Relaxed point defects in Ba3Se6Sr2In2 (R-3m)

Each is one defect in a periodic cell, named by the atoms that it adds and removes. Nearby atoms may have rearranged, and its site needn't be the most stable one. Unless it was free, the lattice is the bulk crystal's, which may come from another functional.

Sr in place of one Se atom (Ba21In14Se41Sr15, charge +3, atomic moments summing to 0.3 μB), loosely relaxed in r2SCAN:
91
Lattice="-9.1085 -7.8882 0 2.2771 -11.8323 0 -4.5542 -2.6294 23.9319" pbc="T T T"
Se -6.835 -14.463 1.954
Se -2.274 -14.469 1.951
Se -4.546 -10.523 1.954
Se 0.002 -10.518 1.967
Se -6.819 -6.57 1.951
Se -2.28 -6.568 1.95
Se 0.007 -2.624 1.954
Ba -6.81 -17.09 3.864
Ba -4.547 -13.166 3.857
Ba -0.001 -13.163 3.865
Ba -6.813 -9.191 3.859
Ba -2.283 -9.19 3.866
Ba -4.548 -5.26 3.892
Ba -0.011 -5.253 3.86
Se -6.822 -11.833 5.862
Se -2.278 -11.846 5.908
Se -9.093 -7.89 5.909
Se 0.003 -7.882 5.911
Se -4.514 -15.799 5.977
Se -4.545 -7.851 5.984
Se -2.304 -3.962 5.981
Sr -6.81 -14.436 7.55
Sr -9.081 -10.542 7.548
Sr -2.278 -14.4 7.63
Sr -4.573 -10.527 7.553
Sr 0.004 -10.522 7.55
Sr -6.881 -6.615 7.621
Sr -2.206 -6.602 7.626
Se -6.913 -17.053 9.411
Se -9.001 -13.13 9.417
Se -4.603 -13.084 9.43
Se 0.089 -13.095 9.415
Se -6.85 -9.294 9.424
Se -2.256 -9.307 9.423
In -9.005 -15.858 10.911
In -4.977 -15.484 10.912
In -2.227 -11.742 10.929
In -4.577 -8.451 10.913
In -9.215 -7.906 10.913
In -1.803 -3.73 10.868
In -6.819 -11.822 10.951
Sr -4.544 -5.288 11.625
In -9.114 -18.412 12.935
In -1.905 -6.824 12.924
In -6.898 -14.415 12.988
In -2.244 -14.086 12.96
In -4.569 -10.606 13.022
In -9.048 -10.486 12.977
In -7.218 -6.721 12.963
Se -6.894 -17.099 14.441
Se -9.026 -13.187 14.424
Se -4.56 -13.064 14.425
Se -6.923 -9.267 14.413
Se -11.368 -9.151 14.431
Se -2.242 -9.244 14.431
Se -4.595 -5.236 14.577
Sr -9.108 -15.795 16.329
Sr -4.556 -15.788 16.277
Sr -11.412 -11.838 16.259
Sr -6.835 -11.832 16.33
Sr -2.262 -11.815 16.326
Sr -9.132 -7.888 16.327
Sr -4.552 -7.866 16.255
Se -9.109 -18.407 17.995
Se -11.384 -14.464 17.952
Se -6.827 -14.464 17.963
Se -2.282 -14.45 17.957
Se -9.125 -10.527 17.958
Se -4.555 -10.502 17.954
Se -6.842 -6.584 17.959
Ba -11.392 -17.084 20.009
Ba -6.824 -17.085 20.011
Ba -9.112 -13.15 19.999
Ba -4.553 -13.145 20.003
Ba -11.391 -9.212 20.01
Ba -6.832 -9.206 19.997
Ba -4.555 -5.257 19.987
Se -11.386 -19.717 21.933
Se -9.107 -15.776 21.931
Se -4.544 -15.776 21.93
Se -11.388 -11.838 21.931
Se -6.834 -11.833 21.926
Se -9.106 -7.89 21.928
Se -4.56 -7.885 21.93
Ba -9.105 -18.406 23.895
Ba -11.384 -14.463 23.893
Ba -6.825 -14.463 23.892
Ba -2.274 -14.457 23.897
Ba -9.106 -10.519 23.895
Ba -4.558 -10.52 23.895
Ba -6.832 -6.571 23.897

Sr in place of one In atom (Ba21In13Se42Sr15, charge +1), relaxed in r2SCAN:
91
Lattice="-9.1085 -7.8882 0 2.2771 -11.8323 0 -4.5542 -2.6294 23.9319" pbc="T T T"
Se -6.83 -14.464 1.972
Se -2.279 -14.463 1.973
Se -4.557 -10.523 1.973
Se -0.001 -10.519 1.973
Se -6.832 -6.577 1.973
Se -2.279 -6.575 1.971
Se -0.001 -2.633 1.973
Ba -6.834 -17.096 3.935
Ba -4.556 -13.15 3.938
Ba 0.001 -13.146 3.932
Ba -6.837 -9.205 3.934
Ba -2.278 -9.206 3.933
Ba -4.554 -5.261 3.933
Ba -0.001 -5.263 3.931
Se -4.554 -15.778 5.941
Se -6.834 -11.837 5.937
Se -2.281 -11.836 5.938
Se -9.109 -7.891 5.947
Se -4.557 -7.891 5.94
Se -0.002 -7.889 5.939
Se -2.278 -3.946 5.938
Sr -6.833 -14.474 7.674
Sr -2.269 -14.458 7.675
Sr -9.107 -10.538 7.658
Sr -4.566 -10.517 7.672
Sr -0.017 -10.514 7.654
Sr -6.818 -6.565 7.659
Sr -2.279 -6.574 7.674
Se -4.557 -13.15 9.448
Se -6.841 -17.092 9.47
Se -9.102 -13.16 9.462
Se 0.001 -13.151 9.476
Se -6.827 -9.208 9.471
Se -2.289 -9.208 9.454
Se -4.548 -5.251 9.463
In -9.089 -15.735 10.979
In -4.505 -15.733 10.987
In -6.828 -11.882 10.981
In -2.332 -11.803 10.982
In -4.524 -7.933 10.991
In -2.329 -3.939 10.99
Sr -9.11 -7.89 11.135
In -6.762 -14.519 12.907
In -2.262 -14.383 12.907
In -4.64 -10.557 12.907
In -2.268 -6.581 12.878
In -9.357 -18.247 12.977
In -9.101 -10.805 12.985
In -6.587 -6.447 12.985
Se -6.836 -17.081 14.433
Se -11.39 -9.208 14.422
Se -6.827 -9.212 14.44
Se -9.108 -13.125 14.482
Se -4.556 -13.146 14.457
Se -2.257 -9.203 14.482
Se -4.582 -5.264 14.471
Sr -2.271 -11.854 16.249
Sr -9.11 -7.89 16.207
Sr -9.091 -15.776 16.262
Sr -4.575 -15.768 16.253
Sr -11.394 -11.818 16.256
Sr -6.811 -11.822 16.257
Sr -4.561 -7.902 16.258
Se -9.1 -18.41 17.97
Se -11.385 -14.461 17.972
Se -6.832 -14.458 17.985
Se -2.28 -14.466 17.982
Se -9.111 -10.513 17.971
Se -4.545 -10.52 17.983
Se -6.836 -6.581 17.969
Ba -11.38 -17.094 19.983
Ba -6.828 -17.096 19.988
Ba -9.109 -13.144 19.985
Ba -4.554 -13.149 19.994
Ba -11.383 -9.203 19.987
Ba -6.833 -9.206 19.988
Ba -4.558 -5.264 19.984
Se -11.383 -19.721 21.946
Se -9.108 -15.777 21.945
Se -4.552 -15.782 21.945
Se -11.388 -11.835 21.944
Se -6.834 -11.834 21.945
Se -9.108 -7.89 21.948
Se -4.551 -7.892 21.943
Ba -9.109 -18.409 23.927
Ba -11.389 -14.462 23.926
Ba -6.828 -14.464 23.925
Ba -9.11 -10.522 23.926
Ba -4.556 -10.522 23.926
Ba -6.829 -6.575 23.926
Ba -4.556 -2.632 23.929

In in place of one Se atom (Ba21In15Se41Sr14, charge +1), relaxed in r2SCAN:
91
Lattice="-9.1085 -7.8882 0 2.2771 -11.8323 0 -4.5542 -2.6294 23.9319" pbc="T T T"
Se -6.828 -14.457 1.989
Se -2.278 -14.459 1.987
Se -4.55 -10.515 1.987
Se 0.006 -10.512 1.991
Se -6.824 -6.568 1.986
Se -2.276 -6.558 1.981
Se 0.005 -2.617 1.985
Ba -6.817 -17.076 3.941
Ba -4.553 -13.141 3.941
Ba 0.001 -13.138 3.936
Ba -6.821 -9.187 3.937
Ba -2.281 -9.174 3.928
Ba -0.004 -5.233 3.937
Ba -4.551 -5.242 3.96
Se -6.821 -11.803 5.932
Se -2.275 -11.771 5.947
Se -0.002 -7.866 5.944
Se -4.528 -15.768 5.991
Se -9.11 -7.868 5.955
Se -4.556 -7.844 5.99
Se -2.295 -3.927 5.981
Sr -6.842 -14.427 7.657
Sr -2.271 -14.304 7.662
Sr -9.091 -10.498 7.677
Sr -4.556 -10.477 7.704
Sr 0 -10.477 7.708
Sr -6.894 -6.608 7.692
Sr -2.225 -6.585 7.691
Se -6.856 -17.036 9.465
Se -9.096 -13.079 9.471
Se -4.659 -13.114 9.472
Se 0.063 -13.083 9.478
Se -6.802 -9.232 9.511
Se -2.253 -9.173 9.5
In -4.598 -5.056 9.845
In -4.556 -7.83 10.802
In -4.808 -15.624 10.899
In -2.106 -3.784 10.853
In -9.103 -15.721 11.071
In -6.793 -11.873 11.116
In -2.299 -11.841 11.108
In -9.063 -7.884 11.082
In -4.617 -10.182 12.749
In -2.401 -6.679 12.848
In -9.107 -18.414 12.929
In -2.313 -14.518 12.94
In -9.172 -10.695 12.931
In -6.666 -6.734 12.891
In -6.709 -14.54 12.992
Se -6.842 -17.06 14.423
Se -4.586 -13.321 14.449
Se -11.313 -9.27 14.433
Se -6.881 -9.267 14.447
Se -2.312 -9.275 14.45
Se -9.043 -13.182 14.458
Se -4.538 -5.304 14.483
Sr -9.122 -15.807 16.224
Sr -11.361 -11.876 16.237
Sr -6.802 -11.884 16.228
Sr -2.288 -11.897 16.2
Sr -9.104 -7.909 16.224
Sr -4.556 -7.937 16.249
Sr -4.552 -15.846 16.255
Se -9.116 -18.441 17.953
Se -11.383 -14.495 17.977
Se -6.834 -14.501 17.988
Se -2.266 -14.497 17.972
Se -4.54 -10.561 17.973
Se -9.092 -10.544 17.971
Se -6.832 -6.622 17.986
Ba -11.377 -17.122 19.973
Ba -6.835 -17.124 19.976
Ba -9.105 -13.166 19.976
Ba -4.545 -13.176 19.979
Ba -11.377 -9.224 19.968
Ba -6.829 -9.232 19.978
Ba -4.551 -5.283 19.977
Se -11.378 -19.735 21.949
Se -9.105 -15.791 21.949
Se -4.55 -15.795 21.948
Se -11.385 -11.843 21.949
Se -4.548 -7.905 21.948
Se -6.826 -11.85 21.951
Se -9.104 -7.904 21.951
Ba -9.104 -18.414 23.916
Ba -11.382 -14.466 23.916
Ba -6.825 -14.47 23.918
Ba -9.104 -10.52 23.915
Ba -4.55 -10.524 23.918
Ba -6.83 -6.576 23.916
Ba -4.551 -2.63 23.915

In in place of one Se atom (Ba21In15Se41Sr14, charge +3), loosely relaxed in r2SCAN:
91
Lattice="-9.1085 -7.8882 0 2.2771 -11.8323 0 -4.5542 -2.6294 23.9319" pbc="T T T"
Se -6.836 -14.465 1.978
Se -2.286 -14.47 1.973
Se -4.55 -10.523 1.976
Se 0.001 -10.519 1.982
Se -6.821 -6.577 1.975
Se -2.279 -6.564 1.973
Se 0.003 -2.628 1.978
Ba -6.814 -17.097 3.885
Ba -4.56 -13.16 3.893
Ba -0.014 -13.165 3.885
Ba -6.819 -9.204 3.893
Ba -2.286 -9.188 3.885
Ba -4.554 -5.261 3.917
Ba -0.01 -5.253 3.895
Se -6.834 -11.836 5.934
Se -2.285 -11.812 5.942
Se -9.133 -7.909 5.939
Se 0.023 -7.902 5.944
Se -4.509 -15.804 6.033
Se -4.554 -7.838 6.034
Se -2.329 -3.976 6.037
Sr -6.812 -14.452 7.638
Sr -2.284 -14.333 7.636
Sr -9.115 -10.549 7.637
Sr -4.583 -10.509 7.637
Sr -0.004 -10.527 7.65
Sr -6.947 -6.644 7.623
Sr -2.164 -6.644 7.635
Se -6.841 -17.095 9.477
Se 0.016 -13.154 9.49
Se -9.086 -13.144 9.481
Se -4.574 -13.131 9.492
Se -6.845 -9.218 9.472
Se -2.29 -9.24 9.484
In -9.069 -15.84 10.975
In -6.866 -11.831 10.998
In -2.283 -11.768 10.973
In -9.156 -7.917 10.959
In -4.98 -15.507 11.08
In -4.603 -8.357 11.093
In -1.861 -3.753 11.088
In -4.593 -5.236 11.288
In -9.101 -18.41 12.915
In -2.24 -14.217 12.903
In -2.101 -6.731 12.914
In -7.077 -6.646 12.891
In -6.939 -14.371 13.036
In -4.463 -10.654 13.026
In -9.017 -10.409 13.001
Se -4.585 -5.254 14.231
Se -6.855 -17.073 14.408
Se -9.073 -13.114 14.421
Se -4.554 -13.111 14.442
Se -11.351 -9.187 14.426
Se -6.841 -9.246 14.414
Se -2.256 -9.243 14.423
Sr -4.552 -15.788 16.222
Sr -11.391 -11.824 16.223
Sr -4.544 -7.884 16.216
Sr -9.103 -15.78 16.284
Sr -6.83 -11.822 16.306
Sr -2.249 -11.828 16.298
Sr -9.109 -7.878 16.282
Se -6.818 -14.469 17.939
Se -2.277 -14.481 17.921
Se -11.396 -14.45 17.91
Se -9.12 -10.515 17.946
Se -4.543 -10.501 17.946
Se -6.809 -6.569 17.916
Se -9.097 -18.399 17.966
Ba -11.383 -17.08 19.988
Ba -6.815 -17.09 19.988
Ba -4.548 -13.151 19.983
Ba -9.112 -13.147 19.979
Ba -11.385 -9.208 19.991
Ba -6.828 -9.198 19.983
Ba -4.548 -5.261 19.978
Se -11.386 -19.718 21.927
Se -9.102 -15.775 21.926
Se -4.543 -15.776 21.93
Se -11.383 -11.837 21.93
Se -6.831 -11.835 21.92
Se -9.104 -7.889 21.926
Se -4.554 -7.886 21.931
Ba -9.106 -18.41 23.903
Ba -11.383 -14.464 23.904
Ba -6.827 -14.464 23.904
Ba -9.105 -10.517 23.905
Ba -4.557 -10.518 23.905
Ba -6.833 -6.573 23.907
Ba -4.549 -2.627 23.908

In in place of one Se atom (Ba21In15Se41Sr14, charge -1), relaxed in r2SCAN:
91
Lattice="-9.1085 -7.8882 0 2.2771 -11.8323 0 -4.5542 -2.6294 23.9319" pbc="T T T"
Ba -4.556 -15.783 0.007
Ba -6.826 -11.832 0.003
Ba -2.275 -11.837 0.012
Ba -9.103 -7.888 0.007
Ba -4.554 -7.892 0.013
Ba 0.005 -7.891 0.012
Ba -2.274 -3.944 0.008
Se -6.826 -14.464 1.986
Se -2.283 -14.479 1.991
Se -4.55 -10.529 1.985
Se 0.006 -10.523 1.99
Se -6.82 -6.577 1.992
Se -2.277 -6.567 1.991
Se 0.006 -2.632 1.98
Ba -6.814 -17.096 3.969
Ba -4.557 -13.157 3.977
Ba 0 -13.163 3.964
Ba -6.82 -9.215 3.971
Ba -2.279 -9.201 3.966
Ba -4.553 -5.269 4.019
Ba 0.008 -5.255 3.972
Se -6.828 -11.839 5.942
Se -2.273 -11.822 5.94
Se -9.12 -7.912 5.941
Se -4.553 -7.918 5.939
Se 0.025 -7.901 5.935
Se -2.258 -3.945 5.944
Se -4.558 -15.778 5.959
Sr -2.274 -14.376 7.718
Sr -9.101 -10.54 7.749
Sr -4.557 -10.528 7.744
Sr 0.007 -10.52 7.746
Sr -6.913 -6.631 7.715
Sr -2.19 -6.624 7.715
Sr -6.825 -14.454 7.756
Se -6.881 -17.077 9.48
Se -9.071 -13.113 9.508
Se -4.602 -13.148 9.499
Se 0.031 -13.111 9.476
Se -6.811 -9.265 9.491
Se -2.252 -9.249 9.472
In -4.562 -5.268 9.48
In -4.537 -7.822 10.749
In -4.488 -15.845 10.826
In -2.4 -3.924 10.773
In -9.078 -15.735 11.143
In -2.324 -11.83 11.127
In -9.078 -7.919 11.158
In -6.832 -11.824 11.259
In -6.444 -14.619 12.798
In -9.48 -10.812 12.772
In -4.634 -10.078 12.79
In -2.381 -14.559 12.891
In -6.662 -6.579 12.877
In -2.32 -6.427 12.869
In -9.111 -18.39 12.965
Se -6.897 -17.044 14.51
Se -4.549 -13.219 14.523
Se -9.211 -13.097 14.52
Se -2.305 -9.262 14.5
Se -11.347 -9.202 14.494
Se -6.725 -9.128 14.522
Se -4.55 -5.24 14.532
Sr -6.838 -11.822 16.137
Sr -4.582 -15.788 16.245
Sr -9.15 -15.743 16.193
Sr -2.287 -11.865 16.194
Sr -9.074 -7.88 16.18
Sr -11.397 -11.8 16.259
Sr -4.522 -7.883 16.255
Se -9.108 -18.406 17.991
Se -11.387 -14.45 18.042
Se -2.293 -14.459 18.038
Se -6.85 -14.444 18.008
Se -9.091 -10.5 18.01
Se -4.555 -10.535 18.012
Se -6.828 -6.573 18.03
Ba -11.38 -17.098 19.971
Ba -6.841 -17.09 19.963
Ba -9.11 -13.139 19.975
Ba -4.561 -13.147 19.979
Ba -11.381 -9.195 19.969
Ba -6.825 -9.2 19.971
Ba -4.557 -5.258 19.99
Se -11.384 -19.721 21.969
Se -9.105 -15.778 21.971
Se -4.558 -15.778 21.972
Se -11.382 -11.828 21.971
Se -6.831 -11.83 21.975
Se -9.105 -7.889 21.971
Se -4.551 -7.892 21.974

In in place of one Se atom (Ba21In15Se41Sr14, charge -3), relaxed in r2SCAN:
91
Lattice="-9.1085 -7.8882 0 2.2771 -11.8323 0 -4.5542 -2.6294 23.9319" pbc="T T T"
Ba -4.552 -15.777 0.012
Ba -6.827 -11.835 0.003
Ba -2.281 -11.839 0.01
Ba -9.102 -7.885 0.003
Ba -4.554 -7.879 0.019
Ba 0.006 -7.881 0.012
Ba -2.277 -3.947 0.013
Se -6.827 -14.458 1.958
Se -2.276 -14.465 1.971
Se -4.552 -10.514 1.951
Se -0.001 -10.519 1.952
Se -6.83 -6.572 1.973
Se -2.279 -6.568 1.975
Se 0.002 -2.627 1.951
Ba -6.825 -17.086 3.978
Ba -4.556 -13.134 3.987
Ba -0.006 -13.15 3.98
Ba -6.832 -9.21 3.981
Ba -2.278 -9.196 3.98
Ba -4.559 -5.254 4.038
Ba 0.01 -5.256 3.983
Se -4.59 -15.75 5.885
Se -6.829 -11.827 5.915
Se -2.275 -11.802 5.889
Se -9.125 -7.902 5.881
Se -4.56 -7.926 5.879
Se 0.021 -7.897 5.883
Se -2.244 -3.929 5.878
Sr -2.272 -14.378 7.735
Sr 0.009 -10.519 7.747
Sr -6.909 -6.61 7.729
Sr -2.214 -6.619 7.728
Sr -6.8 -14.45 7.772
Sr -9.128 -10.548 7.759
Sr -4.565 -10.483 7.773
Se -6.874 -17.081 9.446
Se -9.073 -13.194 9.443
Se -4.552 -13.072 9.442
Se 0.031 -13.099 9.439
Se -2.221 -9.25 9.447
Se -6.902 -9.244 9.43
In -4.559 -5.266 9.428
In -2.47 -4.019 10.849
In -4.428 -15.965 10.867
In -4.492 -7.678 10.864
In -9.063 -15.718 11.098
In -2.356 -11.825 11.105
In -9.075 -7.997 11.106
In -6.83 -11.825 11.212
In -6.416 -14.677 12.725
In -9.505 -10.772 12.724
In -4.57 -10.068 12.731
In -9.087 -18.397 12.926
In -2.402 -14.583 12.857
In -6.657 -6.657 12.868
In -2.285 -6.439 12.888
Se -6.869 -17.102 14.546
Se -11.383 -9.191 14.535
Se -2.248 -9.209 14.545
Se -4.549 -13.307 14.562
Se -9.253 -13.076 14.562
Se -6.689 -9.112 14.565
Se -4.541 -5.268 14.565
Sr -2.305 -11.86 16.147
Sr -6.829 -11.835 16.063
Sr -9.072 -7.912 16.149
Sr -4.578 -15.833 16.226
Sr -9.107 -15.737 16.162
Sr -11.415 -11.786 16.238
Sr -4.491 -7.886 16.24
Se -9.107 -18.409 18.014
Se -6.84 -14.451 18.028
Se -9.089 -10.514 18.027
Se -4.552 -10.538 18.021
Se -11.371 -14.45 18.069
Se -2.29 -14.464 18.061
Se -6.822 -6.59 18.063
Ba -11.38 -17.11 19.948
Ba -6.838 -17.096 19.94
Ba -11.382 -9.193 19.944
Ba -9.095 -13.138 19.954
Ba -4.56 -13.145 19.95
Ba -6.819 -9.218 19.95
Ba -4.553 -5.258 19.976
Se -11.384 -19.722 21.971
Se -9.104 -15.78 21.961
Se -4.562 -15.776 21.971
Se -11.374 -11.825 21.968
Se -6.829 -11.834 21.981
Se -9.103 -7.889 21.965
Se -4.553 -7.893 21.967

In in place of one Se atom (Ba21In15Se41Sr14, charge +2, atomic moments summing to 0.4 μB), loosely relaxed in r2SCAN:
91
Lattice="-9.1085 -7.8882 0 2.2771 -11.8323 0 -4.5542 -2.6294 23.9319" pbc="T T T"
Se -6.838 -14.47 1.98
Se -2.272 -14.471 1.975
Se -4.551 -10.523 1.976
Se 0 -10.522 1.985
Se -6.833 -6.574 1.977
Se -2.283 -6.583 1.976
Se -0.002 -2.632 1.98
Ba -6.831 -17.098 3.931
Ba -4.55 -13.165 3.918
Ba -0.001 -13.158 3.929
Ba -6.828 -9.205 3.921
Ba -2.281 -9.216 3.931
Ba -4.558 -5.265 3.935
Ba -0.014 -5.265 3.922
Se -2.277 -11.855 5.945
Se -6.836 -11.846 5.911
Se -9.105 -7.892 5.941
Se -4.529 -15.799 5.995
Se -4.554 -7.869 5.991
Se -0.011 -7.899 5.95
Se -2.315 -3.975 6.003
Sr -6.839 -14.463 7.622
Sr -9.106 -10.528 7.613
Sr -4.566 -10.547 7.609
Sr 0.002 -10.537 7.645
Sr -2.283 -14.412 7.669
Sr -6.88 -6.608 7.662
Sr -2.233 -6.62 7.668
Se -6.832 -9.256 9.44
Se -6.861 -17.082 9.475
Se -9.079 -13.122 9.45
Se -4.599 -13.139 9.468
Se 0.037 -13.147 9.479
Se -2.287 -9.278 9.462
In -4.585 -5.288 10.577
In -9.121 -15.801 11.045
In -4.954 -15.54 11.017
In -6.877 -11.846 10.991
In -2.281 -11.838 11.043
In -4.568 -8.369 10.973
In -9.083 -7.881 11.023
In -1.882 -3.74 11.017
In -9.091 -18.417 12.938
In -2.251 -14.507 12.891
In -2.334 -6.572 12.898
In -6.829 -6.504 12.9
In -6.899 -14.372 13.017
In -4.485 -10.591 13.03
In -9.042 -10.435 13.002
Se -6.833 -17.025 14.416
Se -9.057 -13.084 14.435
Se -4.588 -13.097 14.429
Se -11.306 -9.204 14.443
Se -6.819 -9.249 14.411
Se -2.311 -9.23 14.426
Se -4.588 -5.241 14.497
Sr -9.112 -15.762 16.253
Sr -4.561 -15.762 16.27
Sr -11.384 -11.816 16.261
Sr -6.829 -11.813 16.304
Sr -2.255 -11.833 16.266
Sr -9.091 -7.863 16.26
Sr -4.554 -7.879 16.266
Se -9.1 -18.391 17.961
Se -11.377 -14.454 17.957
Se -6.837 -14.455 17.977
Se -2.277 -14.449 17.968
Se -9.109 -10.499 17.982
Se -4.54 -10.51 17.977
Se -6.83 -6.566 17.971
Ba -11.381 -17.086 19.986
Ba -6.828 -17.086 19.989
Ba -9.112 -13.139 19.99
Ba -4.55 -13.143 19.991
Ba -11.387 -9.193 19.986
Ba -6.825 -9.197 19.991
Ba -4.551 -5.252 19.984
Se -11.387 -19.719 21.941
Se -9.105 -15.772 21.939
Se -4.552 -15.772 21.936
Se -11.387 -11.828 21.939
Se -6.83 -11.833 21.941
Se -9.108 -7.887 21.941
Se -4.55 -7.887 21.938
Ba -9.11 -18.405 23.911
Ba -11.387 -14.463 23.911
Ba -6.827 -14.467 23.915
Ba -9.112 -10.521 23.909
Ba -4.554 -10.52 23.912
Ba -6.828 -6.572 23.907
Ba -4.557 -2.632 23.913

In in place of one Se atom (Ba21In15Se41Sr14, charge -2, atomic moments summing to 0.5 μB), relaxed in r2SCAN:
91
Lattice="-9.1085 -7.8882 0 2.2771 -11.8323 0 -4.5542 -2.6294 23.9319" pbc="T T T"
Ba -2.276 -11.837 -0.001
Ba -4.549 -7.885 0.003
Ba 0.002 -7.887 0.002
Ba -2.277 -3.944 0
Se -6.826 -14.458 1.964
Se -2.284 -14.472 1.973
Se -4.554 -10.521 1.964
Se 0.003 -10.519 1.965
Se -6.822 -6.574 1.971
Se -2.279 -6.563 1.973
Se 0.006 -2.63 1.96
Ba -6.821 -17.091 3.963
Ba -0.003 -13.155 3.958
Ba -4.556 -13.147 3.971
Ba -6.827 -9.208 3.967
Ba -2.278 -9.194 3.961
Ba -4.554 -5.261 4.015
Ba 0.004 -5.253 3.966
Se -4.571 -15.763 5.909
Se -6.829 -11.833 5.917
Se -2.278 -11.816 5.91
Se -9.12 -7.905 5.907
Se -4.558 -7.918 5.904
Se 0.02 -7.891 5.905
Se -2.254 -3.937 5.901
Sr -2.273 -14.384 7.729
Sr -9.119 -10.549 7.746
Sr 0.008 -10.518 7.739
Sr -6.907 -6.614 7.723
Sr -2.204 -6.617 7.724
Sr -6.805 -14.451 7.758
Sr -4.564 -10.5 7.754
Se 0.037 -13.101 9.445
Se -6.87 -9.255 9.45
Se -6.882 -17.076 9.453
Se -9.067 -13.165 9.465
Se -4.568 -13.1 9.458
Se -2.231 -9.253 9.452
In -4.56 -5.268 9.469
In -4.478 -15.904 10.835
In -4.506 -7.769 10.806
In -2.417 -3.969 10.807
In -9.08 -15.726 11.109
In -2.331 -11.837 11.101
In -9.066 -7.962 11.11
In -6.828 -11.824 11.207
In -6.461 -14.647 12.781
In -9.48 -10.766 12.767
In -4.58 -10.109 12.777
In -9.089 -18.4 12.941
In -2.393 -14.578 12.871
In -6.662 -6.619 12.876
In -2.303 -6.445 12.882
Se -6.875 -17.087 14.53
Se -4.549 -13.261 14.538
Se -9.228 -13.093 14.532
Se -11.37 -9.196 14.515
Se -2.269 -9.224 14.521
Se -6.707 -9.127 14.536
Se -4.543 -5.258 14.549
Sr -6.831 -11.833 16.101
Sr -4.576 -15.81 16.229
Sr -9.124 -15.743 16.174
Sr -2.295 -11.861 16.165
Sr -11.401 -11.798 16.242
Sr -9.071 -7.901 16.164
Sr -4.507 -7.889 16.241
Se -9.105 -18.41 18.001
Se -6.841 -14.451 18.016
Se -2.29 -14.462 18.048
Se -9.087 -10.512 18.016
Se -4.553 -10.538 18.017
Se -6.821 -6.583 18.045
Se -11.378 -14.452 18.054
Ba -11.377 -17.104 19.957
Ba -6.839 -17.094 19.954
Ba -9.1 -13.14 19.965
Ba -4.562 -13.148 19.966
Ba -11.376 -9.196 19.956
Ba -6.824 -9.211 19.961
Ba -4.553 -5.259 19.982
Se -11.383 -19.722 21.968
Se -9.105 -15.779 21.966
Se -4.556 -15.779 21.97
Se -11.378 -11.826 21.97
Se -6.829 -11.831 21.976
Se -9.103 -7.888 21.967
Se -4.55 -7.894 21.969
Ba -9.106 -18.409 23.929
Ba -11.381 -14.46 23.924
Ba -13.659 -10.517 23.929

In in place of one Sr atom (Ba21In15Se42Sr13, charge +1), relaxed in r2SCAN:
91
Lattice="-9.1085 -7.8882 0 2.2771 -11.8323 0 -4.5542 -2.6294 23.9319" pbc="T T T"
Se -6.835 -14.456 1.962
Se -2.28 -14.463 1.963
Se -4.555 -10.521 1.961
Se -0.002 -10.519 1.967
Se -6.837 -6.571 1.967
Se -2.279 -6.575 1.965
Se 0 -2.629 1.966
Ba -6.838 -17.084 3.936
Ba -0.011 -13.151 3.935
Ba -4.556 -13.148 3.943
Ba -6.826 -9.205 3.935
Ba -2.277 -9.203 3.942
Ba -4.557 -5.262 3.94
Ba -0.007 -5.26 3.943
Se -4.56 -15.784 5.946
Se -6.837 -11.827 5.944
Se -2.275 -11.839 5.95
Se -9.115 -7.893 5.937
Se -4.55 -7.901 5.953
Se -0.002 -7.88 5.953
Se -2.292 -3.944 5.958
Sr -2.299 -14.466 7.718
Sr -6.832 -14.448 7.703
Sr -9.123 -10.519 7.691
Sr -4.545 -10.54 7.712
Sr -0.001 -10.509 7.685
Sr -6.829 -6.595 7.677
Sr -2.283 -6.573 7.72
Se -6.794 -17.104 9.478
Se -4.568 -13.168 9.499
Se -9.104 -13.11 9.497
Se -0.013 -13.11 9.495
Se -6.844 -9.247 9.487
Se -2.243 -9.219 9.497
Se -4.612 -5.289 9.492
In -4.618 -15.857 10.981
In -9.147 -15.837 11.049
In -6.887 -11.818 11.005
In -2.209 -11.81 11.016
In -9.087 -7.901 10.983
In -4.611 -7.833 11.048
In -2.212 -3.914 11.065
In -2.48 -14.589 12.836
In -6.833 -14.35 12.918
In -4.444 -10.563 12.897
In -2.275 -6.586 12.906
In -8.998 -18.475 12.967
In -9.087 -10.407 12.968
In -6.91 -6.606 12.965
Se -4.563 -13.159 14.446
Se -9.097 -13.121 14.449
Se -2.266 -9.214 14.459
Se -4.589 -5.257 14.457
Se -7.075 -9.034 14.632
Se -6.824 -17.402 14.665
Se -11.046 -9.015 14.682
Sr -9.092 -15.776 16.195
Sr -4.577 -15.785 16.218
Sr -11.385 -11.811 16.183
Sr -6.831 -11.8 16.202
Sr -2.241 -11.846 16.199
Sr -4.559 -7.898 16.191
In -9.089 -7.877 16.333
Se -9.003 -18.456 17.915
Se -11.386 -14.453 17.944
Se -4.532 -10.515 17.948
Se -9.101 -10.383 17.906
Se -6.947 -6.647 17.902
Se -2.281 -14.477 17.95
Se -6.841 -14.438 17.957
Ba -11.359 -17.097 19.951
Ba -6.834 -17.085 19.972
Ba -9.112 -13.12 19.951
Ba -4.552 -13.146 19.966
Ba -11.387 -9.199 19.968
Ba -6.825 -9.205 19.976
Ba -4.573 -5.272 19.954
Se -11.382 -19.71 21.924
Se -9.111 -15.756 21.913
Se -4.55 -15.783 21.923
Se -11.401 -11.84 21.908
Se -6.84 -11.833 21.924
Se -9.108 -7.886 21.93
Se -4.537 -7.894 21.91
Ba -9.107 -18.403 23.919
Ba -11.389 -14.458 23.915
Ba -6.827 -14.462 23.919
Ba -2.28 -14.458 23.918
Ba -9.116 -10.514 23.921
Ba -4.559 -10.52 23.919
Ba -6.828 -6.578 23.919
